Relaxed structures from a DFT study of these cases:
- an O vacancy with added N near the interface of amorphous HfO2 on amorphous In2O3
- an O vacancy near the interface of amorphous HfO2 on amorphous In2O3

They can include metastable forms and reference structures, such as a clean host or a free molecule. Learned potentials proposed many of the starting structures, and made any amorphous part.

A periodic cell (Hf40In52NO157, charge +2, net moment 1 μB), relaxed in r2SCAN:
250
Lattice="11 0 0 0 11 0 0 0 26.2338" pbc="T T T"
Hf 5.493 5.491 0.235
Hf 7.71 8.11 0.217
O 9.528 7.141 0.295
O 5.845 9.474 0.252
O 10.945 4.535 0.38
O 3.806 6.456 0.492
O 1.036 0.811 0.567
In 1.743 5.668 0.647
In 9.819 0.199 0.678
O 7.713 0.856 0.767
O 2.678 3.668 0.962
O 2.783 9.683 1.123
In 5.694 0.351 1.385
In 0.724 2.872 1.377
In 4.299 8.283 1.386
O 3.752 1.283 1.575
O 6.396 7.206 1.581
O 8.654 9.34 1.652
O 9.869 1.982 1.918
In 10.711 8.331 1.898
In 7.891 2.867 2.031
O 5.537 4.621 2.022
O 1.502 7.268 2.076
In 2.099 0.155 2.459
O 6.068 2.027 2.642
In 4.173 3.085 2.662
O 0.951 4.755 2.85
O 0.172 10.184 3.043
O 8.15 4.708 3.13
O 5.566 10.188 3.222
O 1.316 1.959 3.281
In 7.454 9.266 3.307
In 6.287 6.031 3.409
O 4.27 7.471 3.393
In 10.098 5.36 3.57
O 10.014 7.463 3.721
In 2.346 6.459 3.768
In 10.244 1.491 3.964
O 8.206 2.023 4.096
O 3.475 4.538 4.116
O 7.112 7.627 4.417
O 2.635 10.587 4.511
In 6.285 0.981 4.597
O 4.296 2.031 4.638
In 1.572 3.608 4.606
O 10.4 3.489 4.843
In 4.204 9.074 4.827
O 7.853 10.471 4.94
In 0.739 9.599 5.018
O 2.21 8.073 5.229
In 8.099 3.749 5.308
O 6.292 5.098 5.373
O 1.28 5.605 5.509
In 8.872 7.573 5.573
O 10.682 0.489 5.712
O 9.165 5.55 5.659
In 4.729 3.74 5.811
In 3.171 0.899 6.144
O 5.052 10.71 6.14
O 6.643 2.469 6.223
O 1.806 2.593 6.417
O 10.305 8.896 6.451
O 4.555 7.951 6.639
In 8.95 10.574 6.67
In 10.756 4.866 6.831
In 2.587 6.758 6.927
O 7.533 7.929 7.139
O 4.096 5.229 7.203
In 5.942 6.376 7.175
O 4.177 2.369 7.477
In 0.306 1.638 7.562
O 1.852 10.948 7.642
O 9.784 3.168 7.651
In 5.65 9.417 7.86
In 6.008 1.484 7.953
O 1.473 5.045 8.108
O 7.369 10.827 8.089
O 10.08 0.14 8.406
O 1.539 7.737 8.423
In 2.926 3.672 8.529
O 9.794 6.026 8.458
In 0.397 9.431 8.549
O 7.169 5.198 8.606
O 4.678 10.997 9.033
In 8.161 7.272 9.054
O 5.915 7.74 9.093
O 1.496 2.204 9.382
In 8.998 4.033 9.408
In 2.675 0.406 9.642
In 0.591 6.222 9.557
O 9.606 8.819 9.623
O 6.474 2.344 9.767
In 8.6 10.896 9.987
O 4.01 4.338 10.119
In 6.037 4.406 10.198
O 1.372 9.99 10.432
O 9.396 1.915 10.625
O 10.674 4.6 10.562
O 6.64 10.042 10.892
In 5.508 0.843 10.97
In 0.396 2.736 11.164
O 3.578 7.428 11.235
O 7.913 7.369 11.167
In 5.668 8.023 11.159
O 7.907 4.327 11.279
O 3.532 1.171 11.431
O 0.589 7.093 11.428
O 5.761 5.902 11.712
In 9.749 8.25 11.723
In 2.026 8.616 11.855
O 1.928 4.241 12.024
In 3.694 5.427 11.954
O 9.048 10.263 11.985
In 8.317 2.608 12.399
O 6.769 1.216 12.548
In 7.662 5.923 12.723
O 0.935 1.475 12.846
In 0.199 5.4 12.778
O 10.26 3.569 13.023
In 2.959 2.442 13.065
O 4.57 3.716 13.119
O 5.829 8.659 13.207
O 0.204 9.026 13.241
In 7.197 10.25 13.166
O 9.534 6.777 13.327
In 10.43 10.956 13.33
O 3.139 9.098 13.548
O 9.18 1.484 14.032
O 7.264 3.577 14.175
O 3.957 6.132 14.159
O 1.59 3.795 14.573
O 6.697 6.114 14.562
O 0.799 6.425 14.595
O 8.742 9.286 14.648
O 3.563 1.135 14.683
Hf 0.091 2.575 14.69
Hf 4.537 8.111 14.711
In 2.233 10.498 14.731
Hf 5.438 4.383 14.775
Hf 10.445 7.977 15.024
O 6.784 0.299 15.153
O 0.423 0.477 15.19
Hf 2.401 5.558 15.494
Hf 7.852 2.176 15.556
O 9.669 3.538 15.707
O 1.163 8.875 15.686
O 3.674 3.98 15.946
O 6.173 8.473 15.887
O 3.789 9.779 16.084
Hf 4.87 0.632 16.226
O 5.848 2.59 16.199
O 9.222 6.518 16.211
Hf 7.144 6.849 16.442
O 3.313 7.202 16.37
Hf 7.996 10.04 16.44
O 9.002 0.824 16.613
O 5.716 5.392 16.7
O 0.912 2.221 16.876
O 10.043 9.461 16.896
Hf 9.321 4.708 17.242
Hf 10.915 0.488 17.289
Hf 2.263 8.597 17.326
O 7.976 3.195 17.45
O 1.686 5.052 17.36
Hf 2.633 3.126 17.463
O 6.191 10.714 17.532
O 3.524 1.096 17.715
O 7.877 8.373 17.764
Hf 6.214 3.975 17.977
O 0.592 7.53 18.07
O 1.474 10.447 18.097
O 7.642 5.607 18.224
O 4.455 3.237 18.507
O 10.493 4.39 18.766
Hf 9.874 8.611 18.802
O 8.523 10.409 18.797
O 3.273 8.928 19.139
Hf 6.632 9.639 19.138
O 10.518 1.352 19.163
Hf 0.905 5.855 19.224
O 5.934 7.793 19.398
O 2.071 3.419 19.477
Hf 3.063 10.966 19.452
O 4.051 5.634 19.562
N 2.879 6.23 19.619
O 9.125 7.073 19.846
O 5.001 10.517 20.036
O 6.224 4.335 20.073
Hf 0.178 2.976 20.212
Hf 7.19 6.309 20.212
O 10.429 9.788 20.323
Hf 9.039 0.523 20.455
Hf 4.141 3.494 20.471
Hf 4.133 7.591 20.529
O 7.244 1.674 20.594
O 0.514 7.383 20.643
O 3.664 1.537 20.777
O 0.282 4.882 21.126
O 7.282 10.156 21.058
O 1.917 10.669 21.17
O 9.541 2.452 21.331
O 8.463 5.073 21.323
Hf 5.71 0.663 21.612
O 5.572 6.595 21.566
Hf 7.474 3.401 21.801
Hf 0.878 9.014 21.753
O 3.204 4.568 21.886
Hf 9.902 6.505 21.865
O 1.078 2.406 21.977
O 7.883 7.54 21.968
O 5.393 2.742 22.106
O 2.865 7.968 22.053
O 9.357 0.085 22.403
O 10.052 8.486 22.685
O 4.257 10.841 22.744
Hf 2.5 1.004 22.82
Hf 8.089 9.49 22.892
Hf 1.343 4.414 22.989
O 6.488 4.687 23.181
O 0.633 6.395 23.19
Hf 10.243 1.73 23.326
Hf 6.61 6.708 23.397
O 6.792 0.249 23.484
O 8.224 2.697 23.512
Hf 4.46 4.347 23.556
O 6.21 8.747 23.646
O 0.836 0.535 23.823
O 3.002 2.76 23.784
O 1.221 8.966 23.832
O 9.166 6.253 23.898
O 10.766 3.626 23.965
O 4.662 6.356 24.044
Hf 2.685 7.26 24.05
O 2.557 5.181 24.406
Hf 5.059 10.232 24.549
Hf 10.492 7.831 24.719
O 8.596 8.973 24.816
O 3.159 0.391 24.866
O 3.558 8.859 24.964
O 9.382 1.08 25.055
Hf 7.444 1.737 25.125
In 9.381 4.69 25.286
O 6.957 6.472 25.441
O 4.971 3.83 25.46
O 5.5 1.088 25.555
O 1.277 7.263 25.592
Hf 1.793 10.078 25.561
In 3.543 2.224 25.852
O 7.848 3.539 26.173
O 10.892 9.462 26.226

A periodic cell (Hf40In52NO157, charge +3), relaxed in r2SCAN:
250
Lattice="11 0 0 0 11 0 0 0 26.2338" pbc="T T T"
Hf 5.458 5.488 0.241
O 5.813 9.45 0.241
O 9.506 7.126 0.311
Hf 7.698 8.078 0.255
O 10.924 4.501 0.374
O 3.763 6.449 0.468
O 0.999 0.794 0.559
In 9.784 0.189 0.682
O 7.688 0.839 0.75
In 1.699 5.653 0.718
O 2.663 3.657 0.944
O 2.755 9.69 1.115
In 5.675 0.338 1.386
In 0.707 2.843 1.362
In 4.248 8.269 1.39
O 3.735 1.278 1.564
O 6.358 7.17 1.563
O 8.63 9.338 1.66
O 9.844 1.968 1.916
In 10.704 8.339 1.912
In 7.875 2.872 2.039
O 5.509 4.612 2.018
O 1.515 7.303 2.089
In 2.087 0.155 2.467
O 6.057 2.017 2.633
In 4.157 3.073 2.667
O 0.947 4.78 2.831
O 0.159 10.19 3.049
O 8.132 4.716 3.124
O 5.551 10.189 3.224
O 1.304 1.968 3.267
In 7.445 9.288 3.33
In 6.269 6.027 3.412
O 4.261 7.473 3.396
In 10.082 5.357 3.569
O 10.016 7.458 3.722
In 2.334 6.472 3.789
In 10.227 1.495 3.967
O 8.191 2.041 4.101
O 3.463 4.54 4.112
O 7.116 7.624 4.401
O 2.626 10.596 4.511
In 6.274 0.994 4.606
O 4.289 2.037 4.639
In 1.562 3.615 4.599
O 10.397 3.498 4.823
In 4.196 9.081 4.833
O 7.845 10.493 4.95
In 0.733 9.613 5.029
O 2.205 8.085 5.242
In 8.087 3.759 5.321
O 6.281 5.105 5.374
O 1.275 5.609 5.511
In 8.87 7.575 5.572
O 10.674 0.499 5.714
O 9.16 5.551 5.663
In 4.716 3.748 5.815
In 3.165 0.906 6.15
O 5.042 10.716 6.139
O 6.631 2.479 6.231
O 1.799 2.6 6.411
O 10.297 8.904 6.452
O 4.554 7.958 6.642
In 8.945 10.581 6.68
In 10.755 4.877 6.837
In 2.587 6.769 6.938
O 7.532 7.934 7.133
O 4.093 5.238 7.209
In 5.939 6.384 7.182
O 4.17 2.376 7.48
In 0.305 1.65 7.566
O 1.849 10.959 7.646
O 9.784 3.18 7.655
In 5.644 9.43 7.86
In 6.005 1.498 7.965
O 1.473 5.057 8.112
O 7.364 10.838 8.094
O 10.078 0.156 8.411
O 1.538 7.751 8.429
In 2.926 3.684 8.533
O 9.795 6.031 8.467
O 7.172 5.207 8.613
In 0.399 9.447 8.554
O 4.679 0.009 9.042
In 8.163 7.285 9.05
O 5.92 7.756 9.092
O 1.499 2.215 9.388
In 9.004 4.043 9.42
In 2.677 0.419 9.648
In 0.592 6.235 9.56
O 9.606 8.835 9.62
O 6.482 2.351 9.78
In 8.599 10.913 9.99
O 4.014 4.34 10.123
In 6.043 4.413 10.203
O 1.371 10.007 10.439
O 9.401 1.93 10.642
O 10.682 4.612 10.579
O 6.644 10.061 10.901
In 5.51 0.858 10.984
In 0.404 2.742 11.172
O 3.585 7.441 11.239
O 7.921 7.39 11.164
In 5.672 8.04 11.154
O 7.912 4.335 11.296
O 3.532 1.171 11.448
O 0.596 7.106 11.43
O 5.766 5.918 11.706
In 9.759 8.271 11.713
In 3.7 5.436 11.947
In 2.034 8.63 11.852
O 1.936 4.247 12.048
O 9.053 10.282 11.991
In 8.321 2.617 12.42
O 6.766 1.228 12.574
In 7.667 5.951 12.711
In 0.199 5.412 12.768
O 0.944 1.486 12.859
O 10.266 3.58 13.048
In 2.972 2.453 13.075
O 4.591 3.719 13.11
O 5.848 8.667 13.207
O 0.208 9.04 13.235
In 7.205 10.264 13.166
O 9.543 6.795 13.327
In 10.441 10.972 13.331
O 3.155 9.108 13.549
O 9.185 1.491 14.057
O 3.97 6.132 14.148
O 7.28 3.571 14.21
O 6.701 6.133 14.548
O 1.612 3.784 14.604
O 0.808 6.414 14.601
O 3.579 1.151 14.711
Hf 0.093 2.591 14.701
Hf 4.558 8.112 14.697
O 8.748 9.29 14.653
In 2.247 10.517 14.717
Hf 5.461 4.386 14.763
Hf 10.447 7.969 15.006
O 6.79 0.3 15.197
O 0.439 0.493 15.203
Hf 2.426 5.553 15.476
Hf 7.871 2.185 15.596
O 1.16 8.879 15.653
O 9.69 3.544 15.755
O 3.708 3.971 15.938
O 6.182 8.479 15.896
O 3.786 9.783 16.097
Hf 4.882 0.633 16.244
O 9.225 6.517 16.219
O 5.872 2.58 16.25
O 3.338 7.203 16.347
Hf 7.151 6.847 16.438
Hf 8.021 10.032 16.435
O 9.018 0.816 16.632
O 5.757 5.371 16.678
O 0.941 2.223 16.921
O 10.065 9.438 16.899
Hf 10.929 0.485 17.286
Hf 9.344 4.735 17.282
Hf 2.263 8.586 17.268
O 1.784 5.076 17.385
Hf 2.662 3.145 17.459
O 8.005 3.203 17.501
O 6.167 10.711 17.6
O 3.549 1.076 17.762
O 7.895 8.371 17.757
Hf 6.23 3.978 17.985
O 0.648 7.456 18.079
O 1.477 10.427 18.099
O 7.644 5.61 18.253
O 4.46 3.247 18.532
O 10.578 4.472 18.772
Hf 9.929 8.575 18.81
O 8.568 10.389 18.793
O 4.079 5.778 18.874
O 3.155 8.81 19.148
Hf 6.696 9.59 19.112
O 10.532 1.352 19.163
Hf 1.099 5.836 19.275
O 5.945 7.774 19.37
Hf 3.046 10.885 19.431
O 2.096 3.51 19.494
N 3.325 6.383 19.612
O 9.066 7.139 19.888
O 6.17 4.333 20.106
Hf 0.175 2.987 20.19
Hf 7.144 6.305 20.232
O 4.923 10.172 20.219
O 10.459 9.779 20.323
Hf 9.055 0.507 20.443
Hf 4.157 3.38 20.491
O 7.226 1.639 20.585
O 0.536 7.361 20.618
O 3.746 1.437 20.705
Hf 4.302 8.06 20.759
O 7.299 10.136 21.04
O 0.321 4.881 21.125
O 1.928 10.645 21.165
O 9.542 2.442 21.318
O 8.484 5.035 21.268
O 5.492 6.661 21.53
Hf 5.738 0.59 21.65
Hf 7.468 3.383 21.778
O 3.234 4.577 21.803
Hf 9.892 6.472 21.847
Hf 0.858 8.995 21.766
O 1.102 2.385 21.925
O 7.845 7.489 21.997
O 5.393 2.679 22.132
O 2.815 8 22.092
O 9.349 0.061 22.395
O 10.024 8.454 22.668
Hf 2.479 0.985 22.824
O 4.231 10.834 22.76
Hf 8.083 9.462 22.881
Hf 1.351 4.385 22.964
O 6.456 4.724 23.083
O 0.647 6.386 23.166
Hf 10.216 1.713 23.323
Hf 6.555 6.721 23.421
O 6.783 0.237 23.469
O 8.206 2.71 23.509
Hf 4.446 4.351 23.529
O 6.119 8.77 23.531
O 2.994 2.759 23.735
O 0.815 0.525 23.811
O 10.778 3.6 23.937
O 9.188 6.212 23.895
O 1.165 8.949 23.861
O 4.627 6.361 24.033
Hf 2.629 7.232 24.079
O 2.564 5.152 24.361
Hf 5.014 10.21 24.572
Hf 10.46 7.797 24.724
O 8.517 8.906 24.796
O 3.127 0.4 24.868
O 9.356 1.065 25.041
O 3.509 8.858 24.966
Hf 7.419 1.737 25.127
In 9.379 4.645 25.268
O 4.981 3.826 25.423
O 6.926 6.463 25.428
O 5.479 1.075 25.543
O 1.223 7.194 25.603
Hf 1.75 10.092 25.568
In 3.546 2.232 25.84
O 7.837 3.522 26.171
O 10.85 9.446 26.222

A periodic cell (Hf40In52NO157, charge +1), relaxed in r2SCAN:
250
Lattice="11 0 0 0 11 0 0 0 26.2338" pbc="T T T"
Hf 5.491 5.505 0.221
Hf 7.705 8.137 0.194
O 5.842 9.497 0.243
O 9.522 7.163 0.282
O 10.934 4.561 0.387
O 3.811 6.475 0.5
O 1.041 0.834 0.563
In 1.751 5.681 0.596
In 9.822 0.212 0.669
O 7.713 0.873 0.764
O 2.671 3.683 0.959
O 2.781 9.693 1.113
In 5.691 0.368 1.375
In 0.72 2.893 1.38
In 4.307 8.304 1.379
O 3.748 1.298 1.571
O 6.403 7.242 1.589
O 8.654 9.356 1.642
O 9.87 1.992 1.916
In 10.707 8.334 1.877
In 7.89 2.871 2.017
O 5.535 4.637 2.014
O 1.485 7.251 2.063
In 2.096 0.163 2.448
O 6.064 2.041 2.64
In 4.172 3.097 2.654
O 0.944 4.744 2.861
O 0.173 10.184 3.037
O 8.148 4.709 3.128
O 5.564 10.196 3.212
O 1.312 1.959 3.283
In 7.447 9.258 3.29
In 6.282 6.041 3.402
O 4.264 7.476 3.386
In 10.097 5.365 3.565
O 9.999 7.467 3.705
In 2.341 6.453 3.751
In 10.241 1.489 3.96
O 8.203 2.019 4.086
O 3.472 4.539 4.114
O 7.098 7.634 4.421
O 2.634 10.586 4.505
In 6.286 0.978 4.588
O 4.293 2.03 4.633
In 1.567 3.605 4.61
O 10.391 3.485 4.848
In 4.203 9.071 4.824
O 7.857 10.464 4.928
In 0.738 9.597 5.009
O 2.208 8.067 5.218
In 8.096 3.751 5.293
O 6.289 5.099 5.366
O 1.274 5.604 5.506
In 8.866 7.577 5.564
O 10.682 0.487 5.709
O 9.163 5.553 5.653
In 4.73 3.736 5.807
In 3.171 0.894 6.14
O 5.053 10.705 6.133
O 6.643 2.467 6.215
O 1.805 2.585 6.417
O 10.305 8.892 6.441
O 4.555 7.948 6.636
In 8.952 10.571 6.663
In 10.749 4.862 6.831
In 2.586 6.751 6.916
O 7.537 7.923 7.14
O 4.096 5.225 7.196
In 5.942 6.371 7.179
O 4.179 2.365 7.471
In 0.309 1.63 7.567
O 1.856 10.942 7.642
O 9.79 3.159 7.652
In 6.01 1.477 7.945
In 5.657 9.411 7.858
O 1.474 5.034 8.103
O 7.372 10.823 8.075
O 10.082 0.13 8.405
O 1.535 7.727 8.407
In 2.926 3.663 8.531
O 9.8 6.016 8.458
O 7.174 5.189 8.6
In 0.402 9.424 8.558
O 4.683 10.99 9.025
In 8.169 7.263 9.053
O 5.915 7.731 9.089
O 1.5 2.194 9.384
In 9.004 4.008 9.416
In 2.681 0.396 9.646
In 0.598 6.213 9.557
O 9.614 8.811 9.626
O 6.479 2.336 9.756
In 8.605 10.885 9.995
O 4.017 4.337 10.108
In 6.043 4.394 10.194
O 1.39 9.971 10.434
O 9.403 1.911 10.62
O 10.677 4.591 10.561
O 6.663 10.037 10.867
In 5.523 0.832 10.968
In 0.407 2.728 11.18
O 3.583 7.419 11.231
O 7.92 7.362 11.159
In 5.674 8.013 11.159
O 7.913 4.308 11.276
O 3.546 1.164 11.424
O 0.595 7.097 11.418
O 5.771 5.888 11.7
In 9.759 8.24 11.737
In 2.041 8.607 11.879
O 1.929 4.242 12.009
In 3.703 5.412 11.959
O 9.071 10.25 11.992
In 8.34 2.599 12.417
O 6.799 1.198 12.53
In 7.677 5.912 12.71
O 0.933 1.456 12.846
In 0.197 5.393 12.763
O 10.273 3.557 13.035
In 2.962 2.405 13.089
O 4.578 3.681 13.11
O 5.839 8.662 13.19
In 7.217 10.241 13.182
O 9.543 6.764 13.318
O 0.238 9.006 13.275
In 10.446 10.928 13.358
O 3.149 9.068 13.575
O 9.204 1.472 14.047
O 3.985 6.103 14.131
O 7.286 3.557 14.173
O 1.633 3.729 14.547
O 6.717 6.102 14.537
O 0.814 6.407 14.562
O 3.57 1.08 14.68
Hf 0.106 2.546 14.712
Hf 4.557 8.092 14.724
O 8.787 9.286 14.651
Hf 5.456 4.369 14.758
In 2.252 10.422 14.833
O 6.812 0.294 15.144
Hf 10.491 7.967 15.062
O 0.442 0.437 15.208
Hf 2.404 5.529 15.465
Hf 7.869 2.168 15.578
O 9.692 3.523 15.729
O 1.212 8.802 15.778
O 6.226 8.465 15.854
O 3.697 3.973 15.952
O 3.859 9.736 16.103
Hf 4.874 0.611 16.23
O 5.861 2.582 16.188
O 9.249 6.507 16.206
O 3.337 7.167 16.331
Hf 7.18 6.838 16.422
Hf 8.009 10.027 16.447
O 9.023 0.816 16.629
O 5.74 5.394 16.657
O 0.926 2.184 16.88
O 10.046 9.446 16.911
O 1.588 4.983 17.247
Hf 10.937 0.447 17.31
Hf 9.343 4.704 17.262
Hf 2.629 3.134 17.453
O 7.967 3.212 17.458
Hf 2.297 8.439 17.466
O 6.221 10.706 17.509
O 3.49 1.079 17.679
O 7.869 8.364 17.773
Hf 6.186 3.987 17.962
O 0.543 7.49 18.06
O 1.484 10.373 18.107
O 7.64 5.62 18.215
O 4.464 3.164 18.506
O 10.488 4.39 18.799
Hf 9.88 8.594 18.827
O 8.52 10.407 18.811
O 10.549 1.346 19.178
Hf 1 5.841 19.235
O 3.316 8.979 19.227
Hf 6.621 9.659 19.15
N 2.904 6.296 19.319
O 4.148 5.598 19.424
Hf 3.06 10.998 19.449
O 2.062 3.522 19.458
O 5.904 7.835 19.469
O 9.071 7.103 19.871
O 5.04 10.703 19.937
O 6.239 4.324 20.058
Hf 0.174 2.999 20.211
Hf 7.158 6.318 20.193
O 10.426 9.805 20.329
Hf 4.133 3.594 20.441
Hf 9.044 0.536 20.456
Hf 4.07 7.446 20.498
O 7.262 1.702 20.614
O 0.475 7.405 20.609
O 3.604 1.603 20.794
O 7.253 10.185 21.068
O 0.277 4.897 21.154
O 1.907 10.685 21.179
O 9.546 2.475 21.328
O 8.437 5.103 21.337
Hf 5.687 0.727 21.578
O 5.561 6.515 21.576
Hf 0.878 9.021 21.739
Hf 7.469 3.426 21.808
Hf 9.889 6.525 21.845
O 3.188 4.646 21.89
O 1.072 2.435 21.985
O 7.853 7.572 21.976
O 2.829 7.937 22.039
O 5.378 2.796 22.088
O 9.352 0.104 22.403
O 10.041 8.502 22.673
O 4.265 10.858 22.718
Hf 2.502 1.031 22.792
Hf 8.072 9.508 22.885
Hf 1.333 4.438 22.991
O 6.5 4.68 23.243
O 0.618 6.424 23.197
Hf 10.248 1.749 23.321
Hf 6.605 6.713 23.383
O 6.787 0.273 23.495
O 8.233 2.708 23.51
Hf 4.457 4.369 23.547
O 6.211 8.756 23.669
O 0.842 0.563 23.825
O 3.004 2.79 23.772
O 1.213 8.992 23.818
O 9.153 6.273 23.893
O 10.763 3.643 23.978
Hf 2.68 7.281 24.031
O 4.655 6.372 24.054
O 2.536 5.205 24.43
Hf 5.059 10.26 24.529
Hf 10.488 7.849 24.699
O 3.165 0.411 24.848
O 8.607 9.009 24.813
O 3.553 8.884 24.943
O 9.386 1.097 25.054
Hf 7.446 1.744 25.11
In 9.373 4.71 25.28
O 6.952 6.495 25.443
O 4.947 3.852 25.463
Hf 1.793 10.097 25.538
O 5.496 1.114 25.556
O 1.276 7.305 25.586
In 3.532 2.24 25.842
O 7.84 3.555 26.169
O 10.897 9.484 26.223

A periodic cell (Hf40In52NO157, charge -1), relaxed in r2SCAN:
250
Lattice="11 0 0 0 11 0 0 0 26.2338" pbc="T T T"
O 10.865 9.495 0.019
O 7.729 3.717 0.052
Hf 7.699 8.092 0.244
O 9.534 7.146 0.303
O 5.789 9.374 0.335
Hf 5.756 5.351 0.354
O 10.951 4.573 0.47
In 1.86 5.615 0.503
O 4.013 6.307 0.483
O 1.047 0.863 0.56
In 9.797 0.203 0.689
O 7.7 0.886 0.782
O 2.704 3.633 1.02
O 2.709 9.728 1.075
In 4.052 8.197 1.274
In 5.701 0.281 1.433
In 0.731 2.892 1.413
O 3.767 1.246 1.631
O 6.712 6.94 1.609
O 8.65 9.364 1.655
In 10.807 8.275 1.845
O 9.877 1.972 1.928
O 1.686 7.252 2.004
In 7.886 2.844 2.082
O 5.597 4.526 2.166
In 2.093 0.161 2.452
O 6.083 1.957 2.686
In 4.18 3.036 2.726
O 1.023 4.787 2.92
O 0.213 10.143 3.045
O 8.222 4.642 3.205
O 1.351 1.961 3.302
O 4.325 7.482 3.313
In 7.533 9.21 3.349
O 5.653 10.175 3.316
In 6.44 5.951 3.479
In 10.147 5.335 3.614
O 10.106 7.454 3.713
In 2.398 6.409 3.764
In 10.281 1.444 3.952
O 8.242 1.953 4.129
O 3.504 4.514 4.192
O 7.205 7.583 4.48
O 2.691 10.552 4.501
In 6.337 0.937 4.612
O 4.326 2.009 4.683
In 1.569 3.615 4.674
O 10.426 3.431 4.782
In 4.271 9.041 4.789
In 0.807 9.559 5.01
O 7.919 10.41 4.985
O 2.279 8.024 5.224
In 8.261 3.635 5.439
O 6.382 5.052 5.443
O 1.278 5.593 5.583
In 8.976 7.536 5.645
O 10.746 0.454 5.697
O 9.242 5.514 5.688
In 4.787 3.724 5.843
In 3.197 0.863 6.146
O 6.677 2.434 6.226
O 5.113 10.719 6.189
O 1.835 2.557 6.444
O 10.4 8.884 6.466
O 4.639 7.935 6.599
In 9.024 10.546 6.687
In 10.757 4.942 7.027
In 2.621 6.732 6.972
In 6.018 6.361 7.168
O 7.6 7.911 7.19
O 4.174 5.215 7.26
O 9.648 3.108 7.439
In 0.331 1.606 7.54
O 4.204 2.344 7.493
O 1.895 10.901 7.625
In 6.009 1.382 7.879
In 5.735 9.349 7.861
O 1.567 5.026 8.146
O 7.42 10.787 8.086
O 10.098 6.483 8.307
O 10.144 0.112 8.408
In 2.969 3.624 8.566
O 7.287 5.17 8.6
O 1.717 7.708 8.559
In 0.402 9.288 8.589
O 4.716 10.96 9.022
In 8.287 7.185 9.085
O 5.928 7.664 9.101
In 8.7 3.508 9.333
O 1.507 2.176 9.374
In 2.673 0.36 9.611
O 6.629 2.401 9.606
In 0.716 6.086 9.717
O 9.578 8.879 9.69
O 10.445 4.389 9.986
In 8.632 10.825 10
O 4.045 4.206 10.202
In 6.035 4.5 10.18
O 1.364 9.994 10.446
O 9.33 1.828 10.629
O 6.687 10.017 10.848
In 5.59 0.827 10.866
In 0.353 2.908 11.092
O 7.92 7.332 11.174
In 5.678 8.03 11.163
O 3.613 1.148 11.343
O 7.833 4.288 11.296
O 3.566 7.465 11.266
O 0.464 7.188 11.444
O 1.67 4.769 11.524
O 5.734 5.925 11.726
In 9.69 8.298 11.813
In 1.994 8.634 11.895
In 3.654 5.453 11.971
O 9.047 10.319 12.056
In 8.284 2.619 12.43
O 6.739 1.219 12.497
O 0.973 1.631 12.744
In 7.669 5.889 12.736
O 10.232 3.712 12.864
In 0.224 5.544 12.946
In 3.051 2.264 13.034
O 4.443 3.745 13.123
O 5.826 8.704 13.188
In 7.197 10.283 13.221
O 0.213 9.084 13.292
In 10.485 0.024 13.352
O 9.495 6.82 13.396
O 3.125 9.14 13.57
O 9.275 1.609 14.013
O 7.193 3.528 14.166
O 1.591 4.002 14.225
O 3.992 6.143 14.166
O 3.663 1.067 14.61
Hf 0.136 2.706 14.609
O 6.722 6.065 14.574
O 0.791 6.515 14.716
Hf 4.521 8.151 14.731
O 8.748 9.352 14.652
Hf 5.39 4.381 14.811
In 2.25 10.496 14.857
O 6.898 0.406 15.131
O 0.507 0.61 15.142
Hf 10.447 8.085 15.137
Hf 2.421 5.573 15.527
Hf 7.942 2.25 15.604
O 9.682 3.69 15.624
O 1.199 8.901 15.739
O 6.185 8.475 15.838
O 3.595 3.94 15.942
O 3.866 9.823 16.108
Hf 4.925 0.683 16.219
O 5.902 2.654 16.266
O 9.242 6.586 16.253
O 3.326 7.26 16.328
Hf 7.168 6.88 16.435
Hf 8.077 10.118 16.473
O 9.146 0.873 16.586
O 0.892 2.525 16.614
O 5.724 5.405 16.71
O 10.012 9.376 16.882
Hf 9.411 4.782 17.277
O 1.671 5.135 17.337
Hf 0.085 0.863 17.428
Hf 2.265 8.595 17.417
O 8.067 3.262 17.459
O 6.278 10.783 17.459
O 3.664 1.291 17.634
Hf 2.575 3.217 17.695
O 7.813 8.419 17.777
O 1.487 10.506 17.883
Hf 6.258 4.002 17.99
O 0.627 7.585 18.134
O 7.673 5.657 18.217
O 4.373 3.641 18.591
O 10.569 4.499 18.813
Hf 9.877 8.669 18.814
O 8.502 10.441 18.82
O 1.509 1.792 18.976
O 10.091 1.596 19.094
Hf 6.596 9.759 19.141
O 3.174 9.183 19.181
Hf 2.93 0.282 19.413
Hf 1.153 5.927 19.355
N 3.158 6.411 19.542
O 5.894 7.947 19.512
O 2.09 4.045 19.632
O 4.974 10.832 19.79
O 9.07 7.204 19.91
O 6.215 4.497 20.03
Hf 0.235 2.991 20.182
Hf 7.171 6.397 20.199
Hf 4.038 4.742 20.286
O 10.459 9.913 20.283
Hf 8.941 0.614 20.485
Hf 4.011 7.878 20.517
O 7.208 1.824 20.609
O 0.49 7.436 20.678
O 3.627 1.639 20.92
O 7.181 10.282 21.086
O 0.251 4.909 21.234
O 1.892 10.735 21.213
O 8.434 5.117 21.294
O 5.272 6.411 21.346
Hf 5.493 0.922 21.441
O 9.576 2.481 21.41
Hf 0.798 9.11 21.755
Hf 7.471 3.457 21.9
Hf 9.897 6.493 21.858
O 1.072 2.456 22.02
O 3.15 4.618 22.048
O 7.674 7.535 21.981
O 2.76 8.126 22.072
O 9.32 0.102 22.433
O 5.509 2.723 22.447
O 9.95 8.478 22.64
O 4.362 10.895 22.739
Hf 2.542 1.069 22.761
Hf 8.005 9.532 22.906
Hf 1.316 4.409 23.061
O 6.476 4.804 23.185
O 0.685 6.452 23.197
Hf 10.264 1.745 23.339
Hf 6.334 6.796 23.356
O 8.247 2.803 23.612
Hf 4.472 4.267 23.593
O 6.072 8.817 23.573
O 6.923 0.183 23.797
O 0.854 0.558 23.828
O 4.452 6.379 23.839
O 1.094 9.008 23.84
O 2.969 2.784 23.863
O 9.282 6.211 23.921
Hf 2.573 7.277 23.999
O 10.788 3.599 24.083
O 2.452 5.186 24.574
Hf 5.029 10.278 24.571
Hf 10.445 7.828 24.698
O 3.174 0.401 24.83
O 8.558 8.933 24.801
O 3.485 8.869 24.96
O 9.392 1.153 25.106
Hf 7.415 1.702 25.119
In 9.388 4.67 25.339
O 6.838 6.59 25.335
O 4.993 3.828 25.504
Hf 1.728 10.145 25.487
O 1.245 7.319 25.627
O 5.457 1.093 25.655
In 3.539 2.203 25.897
